Tetragonal Fe2Mn2OTe3 from first principles

Fe2Mn2OTe3 was built from Fe2Zn2OTe3 (P-4m2; itself a constructed crystal) by replacing Zn by Mn.

PBEsol: plane-wave DFT (VASP), gave the structure
HSE06: hybrid DFT (VASP), at the PBEsol geometry
r2SCAN: meta-GGA DFT (GPAW), at the PBEsol geometry
HSE12s: hybrid DFT (VASP), at the PBEsol geometry

Computing times, on virtual CPUs of a shared Intel Xeon server
Method | k-points | One run
PBEsol (VASP) | 10×10×3 | not given
r2SCAN (GPAW) | 10×10×3 | 12 min on 8 CPUs
HSE12s (VASP) | 5×5×2 | not given
HSE06 (VASP) | 10×10×4 | not given
PBEsol+DMFT (w2dynamics) | 10×10×4 | not given
One run is the wall time to compute the 8-atom cell from scratch, at fixed geometry with those k-points, plus any analysis of its bands, orbitals and charges, which differs between methods. HSE06 (VASP) takes its exact exchange from every second k-point along each axis. DMFT's k-points and times are for primitive cells, which can have fewer atoms, and one run covers its bands and all the iterations of its loop.

The cell's proportions changed by 41% as it relaxed. The formation energy's elemental references include antiferromagnetic fcc Mn. HSE06 tends to make a metal's bands too wide and its moments too large, so a GGA is often nearer to measurement. HSE12s is a refit of the screened hybrid HSE06, with more exact exchange of half the range. The density of states is a broadened average over interpolated bands, and can be 20% or more from the value at the Fermi level itself. The spins were started parallel, and another order may lie lower.

Property | Method and value
Formation energy (eV/atom) | PBEsol gives −0.101
Spin moment per atom (μB) | PBEsol gives 1.17, HSE06 gives 1.75, r2SCAN gives 1.58, HSE12s gives 1.75
Volume per atom (Å³) | PBEsol gives 18.59
Density of states at E_F (states/eV per atom) | PBEsol gives 0.91, HSE06 gives 0.24, r2SCAN gives 0.61

It has no band gap in PBEsol, and the states at the Fermi level are mainly Fe d and Mn d. It has none in HSE06 either. VdW-DF2 in the program VASP has no result, as it relaxes the crystal to another structure. The machine-learned potential PET-OMat-S has no result, as it relaxes the parent to another structure. Dynamical mean-field theory (PBEsol+DMFT in w2dynamics; U = 7.2 eV and J = 0.82 eV on Fe d; U = 6.8 eV and J = 0.76 eV on Mn d; a static U of 8 eV on O p and 2 eV on Te p) describes the paramagnet at 600 K. Such results depend on U and J, and some true Mott insulators stay metals. The paramagnet is a bad metal, in which d electrons of Mn scatter too strongly to form quasiparticles, so it has no mass enhancement. It has unscreened d moments of up to 3.7 μB.

{"space_group": "P-4m2 (No. 115)", "abc_angstrom": [3.981, 3.981, 9.383], "angles": [90, 90, 90], "sites": [["O", "1a", 0, 0, 0], ["Fe", "2g", 0.5, 0, 0.3476], ["Mn", "2g", 0.5, 0, 0.0031], ["Te", "1d", 0, 0, 0.5], ["Te", "2f", 0.5, 0.5, 0.2021]]}